Relaxed structures: Fm-3m TaC(100) on Im-3m Mo(100)

1 cell of TaC(100) on 1 of Mo(100), with [01-1] along [001]; the film is strained by −0.1% and −0.1% in the plane and +0.2% along its normal. The learned potential PET-MAD placed the film on the substrate, for up to three pairs of terminations. DFT then relaxed up to 6 Å on each side of the interface, with the rest of the substrate held and the rest of the film rigid, and the same atoms of each slab alone.

The strained slab of Fm-3m TaC(100) alone (6 C and 6 Ta atoms), relaxed in r2SCAN+rVV10:
12
Lattice="3.1488 0 0 0 3.1488 0 0 0 25.6" pbc="T T F"
C 3.14 0.005 7.173
Ta 1.566 1.579 7.382
C 1.567 1.579 9.443
Ta 3.141 0.004 9.528
C 3.14 0.003 11.717
Ta 1.565 1.577 11.651
Ta 3.14 0.004 13.91
C 1.565 1.578 13.91
Ta 1.566 1.578 16.082
C 3.141 0.004 16.16
Ta 3.144 0.008 18.219
C 1.569 1.581 18.442
